Relaxed structures from a DFT study of interstitial H in amorphous InGaZnO4

They can include metastable forms and reference structures, such as a clean host or a free molecule. Learned potentials proposed many of the starting structures, and made any amorphous part.

A periodic cell (24 Ga, 24 In, 96 O and 24 Zn atoms), relaxed in HSE06:
168
Lattice="12.9229 0 0 0 12.9229 0 0 0 12.9229" pbc="T T T"
O 5.769 0.659 0.02
O 4.581 5.096 0.008
O 1.935 6.866 0.09
Ga 11.201 2.037 0.157
O 9.708 3.117 0.246
Ga 12.741 10.729 0.334
O 8.575 8.439 0.494
In 3.805 0.54 0.697
O 1.705 4.055 0.833
O 11.329 9.733 0.825
O 6.44 10.473 0.929
O 10.904 0.245 0.984
O 8.16 5.547 1.169
Ga 9.461 6.963 1.166
In 6.74 8.447 1.309
O 3.472 11.251 1.314
O 8.141 12.873 1.313
Ga 3.484 4.259 1.359
O 4.668 8.155 1.385
Zn 6.741 1.197 1.61
O 0.418 11.805 1.617
Ga 0.097 0.696 1.736
O 12.135 2.361 1.758
O 2.055 0.933 2.019
In 12.782 4.378 2.037
Ga 1.859 6.936 1.952
Ga 5.237 11.154 2.047
In 8.924 3.802 2.191
Ga 9.626 -0.001 2.334
O 7 2.949 2.356
O 3.264 5.818 2.4
O 5.185 0.02 2.496
Zn 2.1 11.824 2.587
O 10.277 7.507 2.697
O 2.202 8.604 2.702
Zn 10.837 9.427 2.708
O 3.97 3.161 2.817
O 0.427 6.249 2.837
O 10.837 4.308 2.974
Ga 4.024 8.622 3.037
O 6.856 7.645 3.204
O 10.24 11.463 3.26
O 9.42 1.556 3.422
O 5.013 10.115 3.521
O 12.551 0.65 3.611
Ga 5.694 3.228 3.646
In 2.19 2.248 3.729
In 11.39 2.359 3.906
O 0.538 3.416 3.896
Zn 10.634 6.116 4.017
Zn 4.09 5.823 4.135
O 5.793 4.963 4.202
O 8.745 5.159 4.19
Zn 1.215 9.387 4.184
O 12.172 9.771 4.166
Zn 4.87 0.163 4.34
Ga 7.195 6.171 4.255
O 1.6 11.298 4.309
O 4.342 7.741 4.599
In 12.296 11.854 4.646
Zn 6.312 9.038 4.689
O 5.869 1.81 4.793
Zn 0.87 6.23 4.772
Zn 7.898 1.373 4.852
O 8.245 9.62 4.853
Zn 9.196 11.244 4.857
O 3.154 1.005 4.978
O 12.152 5.56 5.529
O 2.679 5.66 5.521
O 10.42 7.514 5.642
Zn 9.407 4.084 5.735
O 1.09 8.047 5.658
Zn 11.924 8.717 5.768
O 7.996 12.53 5.761
O 11.094 2.914 5.914
O 7.253 7.143 5.855
Ga 8.773 8.259 5.918
O 7.999 2.871 6.03
Zn 12.89 3.818 5.969
Zn 3.072 7.678 6.037
O 10.742 11.843 6.13
In 2.505 12.158 6.078
O 4.782 12.323 6.125
O 1.733 3.061 6.438
O 0.49 12.733 6.458
O 5.889 9.676 6.638
O 2.541 10.189 6.746
Zn 6.496 11.566 6.704
In 4.589 1.532 6.799
Ga 2.894 4.425 6.888
Zn 11.103 6.168 7.029
O 4.531 3.64 7.177
Zn 1.165 9.162 7.504
O 12.219 9.67 7.468
In 9.246 12.468 7.543
O 9.772 4.811 7.595
Zn 4.213 9.979 7.593
Ga 7.725 2.302 7.717
O 4.058 7.792 7.745
In 6.441 7.973 7.727
O 8.633 8.605 7.709
O 2.868 0.622 7.791
O 6.329 1.157 7.89
In 1.026 1.657 7.881
In 12.184 11.781 7.867
O 9.308 1.491 8.206
O 12.801 3.572 8.24
In 10.877 2.832 8.304
O 2.385 5.388 8.402
O 7.5 11.768 8.531
Zn 5.694 4.358 8.623
O 11.367 7.212 8.576
O 12.063 0.942 8.654
In 10.387 9.097 8.741
O 6.847 6.182 8.764
Ga 8.495 5.182 8.888
O 10.321 11.233 8.888
O 7.509 3.628 8.955
Ga 2.984 7.034 9.017
O 1.433 8.078 9.136
O 4.087 10.938 9.265
Zn 0.891 4.646 9.409
O 0.804 11.759 9.48
Ga 6.465 0.081 9.574
O 6.144 8.753 9.729
Ga 12.698 7.532 9.771
In 3 12.733 9.785
O 4.819 0.74 10.086
O 1.551 1.54 10.131
Zn 8.285 10.791 10.13
O 4.81 3.729 10.211
O 10.321 3.653 10.24
O 8.998 8.958 10.423
O 8.919 5.936 10.508
O 11.863 8.99 10.548
Ga 5.226 10.17 10.469
In 12.672 0.465 10.624
O 3.743 6.588 10.638
In 7.511 7.468 10.625
Zn 0.342 10.314 10.605
O 7.442 1.214 10.709
O 12.85 5.939 10.66
O 6.509 11.418 10.914
O 1.986 4.384 11.132
In 8.799 2.622 11.239
Ga 3.822 4.811 11.178
O 10.563 1.13 11.436
In 5.584 2.161 11.441
In 10.797 5.311 11.44
O 4.086 9.499 11.794
O 12.025 11.672 11.766
O 2.857 12.435 11.918
O 9.113 11.177 11.963
In 1.774 2.483 12.064
O 7.04 3.636 12.103
In 10.181 9.077 12.149
Ga 0.933 5.457 12.323
O 6.351 6.97 12.324
O 1.233 9.966 12.342
Ga 10.362 12.4 12.266
O 0.093 1.41 12.54
In 4.06 7.474 12.492
Ga 2.896 10.701 12.525
O 10.583 6.971 12.616
Zn 7.25 11.888 12.732
O 3.704 2.48 12.76
O 12.278 4.67 12.873
Ga 6.711 5.219 12.88

A periodic cell (24 Ga, 24 In, 96 O and 24 Zn atoms), relaxed in r2SCAN:
168
Lattice="12.9229 0 0 0 12.9229 0 0 0 12.9229" pbc="T T T"
O 5.792 0.627 0.009
O 9.814 3.236 0.138
O 1.813 6.9 0.116
Ga 11.246 2.061 0.159
Ga 12.731 10.747 0.34
O 8.65 8.46 0.546
In 3.813 0.514 0.685
O 11.301 9.778 0.842
O 1.679 4.004 0.87
O 6.47 10.445 0.903
O 10.889 0.273 0.96
O 8.456 5.559 1.114
Ga 9.638 7.042 1.209
In 6.753 8.377 1.256
O 3.484 11.23 1.312
O 8.153 12.896 1.275
Ga 3.441 4.33 1.374
O 4.661 8.177 1.386
Zn 6.742 1.214 1.598
O 0.411 11.802 1.649
Ga 0.126 0.702 1.76
O 12.134 2.354 1.793
O 2.071 0.923 2.024
Ga 1.784 6.982 1.975
Ga 5.269 11.13 2.027
In 12.813 4.373 2.083
In 8.96 3.804 2.241
Ga 9.622 0.021 2.322
O 7.039 2.932 2.393
O 3.188 5.862 2.448
O 5.213 0.008 2.485
Zn 2.123 11.797 2.587
O 2.176 8.651 2.699
Zn 10.843 9.494 2.731
O 3.968 3.192 2.799
O 10.372 7.56 2.775
O 0.369 6.278 2.886
O 10.871 4.321 3.025
Ga 4.007 8.636 3.03
O 6.859 7.631 3.19
O 10.265 11.506 3.271
O 9.426 1.59 3.41
O 5.003 10.132 3.527
O 12.608 0.676 3.648
Ga 5.685 3.237 3.63
In 2.2 2.256 3.736
In 11.404 2.361 3.947
O 0.545 3.438 3.947
Zn 10.684 6.12 4.055
O 5.777 4.967 4.217
O 8.742 5.157 4.179
Zn 4.079 5.839 4.15
Ga 7.186 6.168 4.248
Zn 1.218 9.397 4.212
O 12.173 9.785 4.189
Zn 4.878 0.128 4.323
O 1.617 11.299 4.312
O 4.333 7.759 4.601
Zn 6.303 9.044 4.651
In 12.303 11.865 4.656
Zn 7.873 1.387 4.83
O 5.853 1.81 4.785
Zn 0.87 6.222 4.801
O 8.248 9.626 4.777
Zn 9.188 11.258 4.85
O 3.173 1.004 4.979
O 2.67 5.682 5.535
O 12.146 5.57 5.585
O 10.411 7.501 5.671
O 1.057 8.045 5.667
O 7.971 12.539 5.737
Zn 9.363 4.141 5.764
Zn 11.922 8.689 5.76
O 11.074 2.941 5.95
O 7.271 7.133 5.85
Ga 8.772 8.288 5.882
O 8.001 2.867 6.037
Zn 12.907 3.839 6.006
Zn 3.052 7.731 6.032
O 10.72 11.86 6.134
In 2.521 12.135 6.084
O 4.779 12.297 6.106
O 1.753 3.062 6.442
O 0.493 12.72 6.463
O 5.877 9.652 6.596
O 2.534 10.137 6.738
Zn 6.483 11.534 6.674
In 4.574 1.548 6.764
Ga 2.892 4.448 6.903
Zn 11.07 6.164 7.074
O 4.543 3.675 7.176
Zn 1.136 9.16 7.528
O 12.184 9.65 7.471
In 9.211 12.466 7.543
O 9.728 4.815 7.637
Zn 4.223 9.948 7.586
Ga 7.695 2.292 7.719
O 4.047 7.777 7.734
In 6.462 7.946 7.697
O 8.603 8.722 7.655
O 2.873 0.612 7.782
O 6.302 1.141 7.875
In 1.029 1.656 7.882
In 12.16 11.779 7.869
In 10.854 2.829 8.225
O 12.783 3.579 8.231
O 9.272 1.485 8.259
O 2.34 5.39 8.411
O 7.456 11.737 8.508
O 12.045 0.949 8.643
Zn 5.697 4.346 8.627
O 11.241 7.17 8.662
In 10.363 9.117 8.716
O 7.018 6.211 8.847
O 10.296 11.255 8.915
O 7.457 3.582 9.002
Ga 2.938 7.05 9.005
Ga 8.59 5.032 9.13
O 1.357 8.064 9.15
O 4.044 10.924 9.243
Zn 0.835 4.659 9.418
O 0.799 11.741 9.471
Ga 6.414 0.046 9.554
O 6.074 8.774 9.659
Ga 12.618 7.504 9.822
In 2.977 12.72 9.785
O 4.793 0.744 10.086
O 1.544 1.534 10.126
O 10.106 3.817 10.112
Zn 8.246 10.782 10.108
O 4.814 3.749 10.215
O 8.963 8.929 10.405
O 11.831 9.021 10.544
Ga 5.16 10.151 10.471
In 12.674 0.452 10.617
O 3.719 6.611 10.6
In 7.42 7.526 10.596
Zn 0.356 10.293 10.6
O 7.422 1.121 10.71
O 12.782 5.906 10.693
O 6.466 11.383 10.902
O 8.61 5.754 10.979
O 1.914 4.369 11.112
Ga 3.752 4.82 11.128
In 8.807 2.509 11.198
O 10.568 1.157 11.404
In 5.579 2.17 11.446
In 10.724 5.201 11.65
O 4.059 9.434 11.796
O 12.005 11.676 11.763
O 9.091 11.187 11.923
O 2.84 12.392 11.916
In 1.781 2.481 12.08
O 7.118 3.544 12.149
In 10.18 9.117 12.127
Ga 0.898 5.46 12.324
O 1.208 9.953 12.35
Ga 10.34 12.414 12.252
O 6.415 6.912 12.364
Ga 7.398 5.29 12.51
In 4.023 7.366 12.543
Ga 2.891 10.654 12.533
O 0.095 1.394 12.552
O 10.712 7.022 12.612
O 3.727 2.44 12.727
Zn 7.215 11.906 12.705
O 12.288 4.597 12.911
O 4.261 5.194 12.869

A periodic cell (24 Ga, 1 H, 24 In, 96 O and 24 Zn atoms, charge -1), relaxed in r2SCAN:
169
Lattice="12.9229 0 0 0 12.9229 0 0 0 12.9229" pbc="T T T"
Ga 6.384 5.148 0.023
O 5.826 0.634 0.054
O 1.912 6.856 0.094
O 8.61 8.108 0.146
Ga 11.122 2.057 0.184
O 9.584 3.076 0.258
Ga 12.759 10.778 0.329
In 3.876 0.519 0.773
O 1.648 4.008 0.832
O 11.31 9.824 0.82
H 9.752 5.473 0.899
O 10.883 0.238 0.989
Ga 9.952 7.027 0.97
O 6.546 10.243 0.952
In 6.849 8.09 1.293
O 3.539 11.212 1.321
Ga 3.432 4.165 1.368
O 4.707 8.048 1.417
O 8.145 12.712 1.362
O 7.28 5.538 1.541
Zn 6.832 1.136 1.641
O 0.441 11.817 1.644
Ga 0.139 0.732 1.707
O 12.085 2.37 1.761
O 2.092 0.931 2.029
In 12.731 4.386 2.044
Ga 1.861 6.912 1.959
Ga 5.345 11.026 2.031
In 8.777 4.109 2.09
O 3.208 5.726 2.419
Ga 9.643 12.843 2.36
O 7.128 2.788 2.538
O 5.289 12.832 2.508
O 10.375 7.634 2.63
Zn 2.156 11.814 2.582
O 2.241 8.58 2.692
Zn 10.885 9.522 2.73
O 3.99 3.098 2.829
O 0.388 6.273 2.831
O 10.788 4.308 3.008
Ga 4.074 8.58 3.043
O 6.868 7.743 3.311
O 10.323 11.406 3.286
O 12.654 0.707 3.619
O 9.478 1.332 3.573
O 4.986 10.114 3.571
Ga 5.715 3.191 3.67
In 2.153 2.218 3.804
In 11.331 2.347 3.902
O 0.527 3.45 3.895
Zn 10.608 6.166 3.955
Zn 4.077 5.769 4.125
O 8.729 5.231 4.168
Ga 7.133 6.181 4.242
Zn 1.286 9.378 4.179
O 12.259 9.777 4.16
Zn 4.927 0.078 4.335
O 5.773 4.917 4.282
O 1.656 11.288 4.301
O 4.351 7.682 4.604
In 12.356 11.874 4.614
Zn 6.326 9.097 4.722
Zn 7.909 1.387 4.841
O 5.862 1.768 4.844
Zn 0.882 6.21 4.755
O 8.268 9.664 4.88
Zn 9.249 11.268 4.89
O 3.204 0.943 4.953
O 2.672 5.644 5.521
O 12.171 5.566 5.533
O 10.432 7.505 5.579
O 1.116 8.028 5.644
Zn 9.392 4.137 5.7
Zn 11.954 8.681 5.71
O 8.006 12.529 5.784
O 11.081 2.946 5.928
Zn 12.906 3.819 5.939
O 7.269 7.115 5.877
Ga 8.772 8.24 5.879
O 8.003 2.899 6.04
Zn 3.095 7.657 6.041
O 10.788 11.896 6.11
In 2.564 12.131 6.081
O 4.83 12.282 6.142
O 1.773 3.025 6.361
O 0.547 12.747 6.446
O 5.932 9.648 6.675
O 2.58 10.155 6.738
Zn 6.541 11.529 6.715
In 4.642 1.522 6.776
Ga 2.922 4.397 6.872
Zn 11.119 6.175 7.01
O 4.562 3.629 7.184
O 12.236 9.67 7.4
Zn 1.176 9.146 7.462
In 9.273 12.505 7.54
O 9.757 4.847 7.583
Zn 4.248 9.945 7.602
Ga 7.75 2.338 7.739
O 4.095 7.782 7.742
O 8.674 8.579 7.679
O 2.915 0.619 7.792
In 6.502 7.936 7.788
In 12.216 11.792 7.842
O 6.361 1.181 7.926
In 1.057 1.645 7.851
O 9.326 1.516 8.238
O 12.848 3.577 8.181
In 10.893 2.874 8.267
O 2.412 5.355 8.392
O 7.516 11.771 8.543
O 12.076 0.956 8.629
Zn 5.72 4.359 8.64
O 11.382 7.19 8.579
O 6.804 6.082 8.701
In 10.435 9.118 8.66
Ga 8.481 5.234 8.888
O 10.363 11.266 8.868
Ga 2.991 7.021 8.983
O 7.586 3.607 9.065
O 1.462 8.093 9.097
O 4.122 10.907 9.27
Zn 0.91 4.618 9.395
O 0.867 11.794 9.457
Ga 6.491 0.09 9.589
Ga 12.732 7.553 9.754
O 6.245 8.72 9.805
In 3.008 12.715 9.789
O 4.833 0.711 10.113
O 1.554 1.544 10.136
Zn 8.281 10.793 10.098
O 4.777 3.687 10.183
O 10.384 3.693 10.23
O 9.076 9.021 10.345
O 11.945 9.09 10.417
O 8.945 5.984 10.517
Ga 5.262 10.133 10.48
In 12.654 0.496 10.62
O 0.003 5.944 10.612
O 3.678 6.584 10.626
Zn 0.449 10.348 10.579
O 7.468 1.198 10.736
In 7.649 7.57 10.917
O 6.528 11.397 10.951
O 1.952 4.328 11.127
Ga 3.768 4.798 11.103
In 8.756 2.723 11.173
O 10.585 1.165 11.429
In 10.862 5.415 11.352
In 5.588 2.14 11.467
O 12.017 11.674 11.74
O 4.081 9.5 11.792
O 9.135 11.178 11.939
O 2.867 12.462 11.948
In 10.309 9.223 12.018
In 1.794 2.426 12.094
O 6.971 3.657 12.094
Ga 0.926 5.435 12.321
O 6.196 6.935 12.285
O 1.248 9.987 12.344
Ga 10.355 12.434 12.258
O 11.025 7.238 12.38
In 4.024 7.482 12.491
Ga 2.92 10.721 12.535
O 0.102 1.363 12.599
O 3.726 2.463 12.826
Zn 7.272 11.752 12.778
O 12.236 4.694 12.855
O 4.423 5.064 12.894

A periodic cell (24 Ga, 1 H, 24 In, 96 O and 24 Zn atoms, charge -1), relaxed in HSE06:
169
Lattice="12.9229 0 0 0 12.9229 0 0 0 12.9229" pbc="T T T"
Ga 6.392 5.147 0.023
O 5.802 0.671 0.053
O 1.919 6.853 0.099
Ga 11.121 2.043 0.186
O 8.601 8.118 0.153
O 9.584 3.058 0.27
Ga 12.777 10.768 0.312
In 3.865 0.514 0.744
O 1.644 4.018 0.833
O 11.333 9.81 0.799
H 9.744 5.468 0.878
O 10.889 0.231 0.987
Ga 9.941 7.028 0.968
O 6.541 10.248 0.97
In 6.843 8.113 1.293
O 3.539 11.215 1.312
O 8.15 12.723 1.346
Ga 3.428 4.175 1.362
O 4.708 8.05 1.407
O 7.303 5.506 1.532
Zn 6.823 1.13 1.632
O 0.456 11.82 1.611
Ga 0.129 0.722 1.702
O 12.091 2.365 1.751
O 2.09 0.929 2.022
In 12.729 4.375 2.047
Ga 1.864 6.905 1.961
Ga 5.33 11.028 2.039
In 8.781 4.094 2.09
O 3.22 5.732 2.413
Ga 9.643 12.835 2.351
O 7.137 2.779 2.546
O 5.273 12.829 2.504
O 10.392 7.631 2.616
Zn 2.149 11.819 2.575
O 2.245 8.565 2.704
Zn 10.897 9.528 2.715
O 3.994 3.114 2.824
O 0.404 6.247 2.831
O 10.781 4.288 2.996
Ga 4.079 8.563 3.039
O 6.878 7.731 3.291
O 10.286 11.384 3.266
O 12.603 0.674 3.594
O 9.479 1.315 3.566
O 4.99 10.092 3.562
Ga 5.726 3.196 3.667
In 2.178 2.221 3.761
In 11.323 2.331 3.889
O 0.537 3.412 3.881
Zn 10.599 6.168 3.949
Zn 4.08 5.755 4.125
O 8.742 5.237 4.182
Ga 7.145 6.182 4.24
Zn 1.293 9.391 4.184
O 12.264 9.801 4.164
Zn 4.909 0.113 4.331
O 5.787 4.919 4.272
O 1.664 11.303 4.304
O 4.354 7.668 4.597
In 12.366 11.88 4.644
Zn 6.33 9.077 4.73
Zn 7.912 1.38 4.845
O 5.853 1.782 4.845
Zn 0.877 6.219 4.766
O 8.262 9.665 4.897
Zn 9.243 11.27 4.883
O 3.184 0.967 4.96
O 2.674 5.626 5.524
O 12.174 5.56 5.538
O 10.438 7.517 5.581
O 1.131 8.037 5.648
Zn 9.398 4.116 5.709
Zn 11.953 8.706 5.713
O 8.009 12.526 5.795
O 11.081 2.931 5.905
Zn 12.89 3.8 5.924
O 7.263 7.144 5.861
Ga 8.778 8.244 5.882
O 8.002 2.888 6.039
Zn 3.109 7.619 6.041
O 10.789 11.896 6.111
In 2.557 12.152 6.086
O 4.819 12.305 6.138
O 1.738 3.034 6.41
O 0.538 12.743 6.453
O 5.929 9.65 6.7
Zn 6.527 11.54 6.724
In 4.639 1.522 6.783
O 2.568 10.198 6.764
Ga 2.904 4.391 6.886
Zn 11.105 6.172 7.009
O 4.538 3.615 7.187
O 12.237 9.686 7.404
Zn 1.178 9.15 7.46
In 9.275 12.506 7.533
O 9.761 4.835 7.597
Zn 4.23 9.932 7.616
Ga 7.749 2.334 7.737
O 8.687 8.575 7.68
O 2.906 0.628 7.799
O 4.07 7.79 7.754
In 6.528 7.951 7.799
In 12.215 11.798 7.85
O 6.356 1.187 7.925
In 1.049 1.647 7.876
O 9.334 1.516 8.213
O 12.82 3.56 8.225
In 10.883 2.872 8.298
O 2.402 5.364 8.397
O 12.083 0.947 8.647
Zn 5.71 4.356 8.632
O 11.393 7.214 8.558
O 7.525 11.791 8.55
O 6.8 6.08 8.651
In 10.437 9.122 8.662
O 10.357 11.261 8.848
Ga 8.465 5.233 8.884
O 7.573 3.612 9.042
Ga 2.979 7.025 8.996
O 1.451 8.094 9.104
O 4.138 10.909 9.286
Zn 0.898 4.631 9.397
O 0.867 11.796 9.455
Ga 6.501 0.101 9.593
Ga 12.722 7.556 9.754
O 6.266 8.713 9.819
In 3.025 12.718 9.785
O 4.842 0.712 10.114
O 1.561 1.538 10.146
Zn 8.3 10.805 10.098
O 4.773 3.698 10.192
O 10.352 3.696 10.257
O 9.086 9.025 10.35
O 11.943 9.091 10.419
O 8.937 5.999 10.502
Ga 5.283 10.133 10.484
In 12.676 0.49 10.625
O 12.905 5.951 10.616
O 3.671 6.584 10.636
Zn 0.459 10.341 10.57
O 7.467 1.22 10.73
In 7.667 7.583 10.942
O 6.548 11.392 10.959
O 1.943 4.34 11.135
Ga 3.759 4.799 11.113
In 8.747 2.724 11.206
O 10.597 1.161 11.436
In 10.849 5.414 11.362
In 5.582 2.148 11.459
O 12.037 11.679 11.737
O 4.102 9.494 11.794
O 9.165 11.174 11.941
O 2.888 12.444 11.932
In 10.319 9.219 12.014
In 1.78 2.443 12.091
O 6.966 3.66 12.082
Ga 0.918 5.448 12.325
O 6.207 6.932 12.292
O 1.266 9.986 12.331
Ga 10.381 12.431 12.254
O 10.994 7.234 12.367
In 4.036 7.482 12.487
Ga 2.937 10.711 12.527
O 0.106 1.37 12.59
O 3.698 2.457 12.814
Zn 7.303 11.719 12.788
O 12.233 4.719 12.867
O 4.433 5.054 12.893

A periodic cell (24 Ga, 1 H, 24 In, 96 O and 24 Zn atoms, charge +1), relaxed in r2SCAN:
169
Lattice="12.9229 0 0 0 12.9229 0 0 0 12.9229" pbc="T T T"
O 5.751 0.6 0.021
Ga 11.199 2.045 0.118
O 1.895 6.844 0.073
O 8.464 8.285 0.101
O 9.686 3.097 0.179
Ga 12.761 10.718 0.349
In 3.789 0.524 0.74
O 1.667 4.023 0.808
O 11.339 9.705 0.837
O 6.484 10.475 0.924
O 10.898 0.246 0.978
Ga 9.424 6.917 1.012
O 8.168 5.492 1.075
In 6.686 8.435 1.124
Ga 3.448 4.185 1.343
O 8.123 12.882 1.3
O 3.495 11.202 1.367
O 4.689 8.039 1.455
Zn 6.728 1.211 1.589
Ga 0.083 0.696 1.713
O 0.39 11.782 1.665
O 12.089 2.369 1.755
Ga 1.816 6.917 1.938
O 2.04 0.916 2.036
In 12.758 4.385 2.009
In 8.917 3.741 2.123
Ga 5.287 11.157 2.062
Ga 9.608 0.021 2.319
O 6.944 2.974 2.302
O 3.196 5.766 2.379
O 5.214 0.018 2.508
O 9.973 7.595 2.64
Zn 2.098 11.822 2.602
O 2.195 8.591 2.676
Zn 10.788 9.461 2.693
O 3.925 3.123 2.832
O 0.351 6.287 2.82
O 10.798 4.376 2.925
O 7.238 7.529 3.017
Ga 4 8.653 3.038
H 8.194 7.783 3.087
O 10.227 11.475 3.246
O 9.39 1.603 3.394
O 5.067 10.09 3.532
O 12.583 0.676 3.617
Ga 5.651 3.2 3.618
In 2.126 2.22 3.8
In 11.383 2.382 3.895
O 0.499 3.455 3.891
Zn 10.551 6.136 3.951
O 5.745 4.969 4.133
Zn 4.032 5.815 4.093
Zn 1.179 9.356 4.143
O 12.138 9.73 4.119
O 8.733 5.133 4.24
Zn 4.889 0.136 4.345
Ga 7.172 6.072 4.339
O 1.582 11.251 4.305
O 4.419 7.739 4.575
In 12.287 11.839 4.6
O 5.872 1.804 4.786
Zn 0.85 6.207 4.752
O 8.181 9.613 4.767
Zn 9.161 11.242 4.833
Zn 7.88 1.391 4.867
Zn 6.203 9.114 4.872
O 3.162 0.944 4.968
O 12.13 5.554 5.514
O 2.676 5.679 5.504
O 10.377 7.497 5.553
O 1.092 8.024 5.616
Zn 11.915 8.67 5.723
Zn 9.416 4.06 5.757
O 7.144 7.254 5.752
O 7.992 12.535 5.751
O 11.086 2.905 5.919
Ga 8.744 8.281 5.872
Zn 12.893 3.831 5.979
Zn 3.1 7.697 6.017
O 7.973 2.881 6.07
O 10.736 11.799 6.094
In 2.524 12.099 6.068
O 4.804 12.287 6.12
O 1.762 3.028 6.348
O 0.508 12.714 6.431
O 2.588 10.106 6.707
In 4.589 1.505 6.804
Ga 2.91 4.404 6.846
O 5.916 9.688 6.766
Zn 6.506 11.595 6.755
Zn 11.078 6.157 6.995
O 4.547 3.613 7.144
O 12.231 9.635 7.41
Zn 1.173 9.114 7.457
In 9.276 12.467 7.525
O 9.759 4.808 7.602
O 4.094 7.765 7.736
O 8.638 8.564 7.667
Zn 4.208 9.934 7.663
O 2.879 0.568 7.79
In 1.041 1.623 7.837
Ga 7.726 2.286 7.758
In 6.464 7.93 7.823
In 12.208 11.754 7.841
O 6.338 1.116 7.899
O 9.313 1.474 8.238
O 12.838 3.554 8.175
In 10.892 2.82 8.279
O 2.396 5.346 8.371
O 11.369 7.185 8.545
O 7.535 11.743 8.534
O 12.071 0.919 8.619
Zn 5.702 4.33 8.601
O 6.798 6.023 8.573
In 10.421 9.089 8.67
Ga 8.457 5.175 8.887
O 10.358 11.228 8.879
Ga 3 6.991 8.987
O 7.559 3.552 9.084
O 1.457 8.054 9.094
O 4.06 10.842 9.339
Zn 0.908 4.601 9.385
O 0.836 11.725 9.471
Ga 6.468 0.029 9.581
Ga 12.725 7.495 9.726
O 6.209 8.655 9.843
In 2.977 12.677 9.802
O 4.81 0.678 10.078
O 1.542 1.505 10.128
Zn 8.341 10.812 10.126
O 10.351 3.639 10.208
O 4.791 3.662 10.165
O 9.103 9.001 10.357
O 8.883 5.939 10.516
O 11.932 8.971 10.516
Ga 5.248 10.092 10.517
In 12.654 0.432 10.61
O 12.863 5.903 10.621
O 3.723 6.549 10.623
Zn 0.419 10.279 10.606
O 7.448 1.109 10.761
In 7.66 7.575 10.908
O 6.525 11.364 10.909
In 8.767 2.617 11.141
O 1.98 4.337 11.103
Ga 3.817 4.764 11.13
O 10.593 1.108 11.395
In 5.562 2.109 11.435
In 10.805 5.294 11.393
O 12.021 11.617 11.766
O 4.133 9.445 11.884
O 9.119 11.161 11.975
O 2.849 12.403 11.956
In 1.769 2.438 12.059
O 7.002 3.573 12.096
In 10.306 9.109 12.074
Ga 0.923 5.41 12.292
Ga 10.366 12.395 12.261
O 6.25 6.909 12.362
O 1.255 9.933 12.368
In 4.008 7.394 12.519
O 0.097 1.348 12.576
O 10.675 6.977 12.591
Ga 2.923 10.668 12.565
Zn 7.24 11.939 12.691
O 3.703 2.466 12.789
O 12.258 4.608 12.824
O 4.536 5.047 12.917
Ga 6.64 5.143 12.879
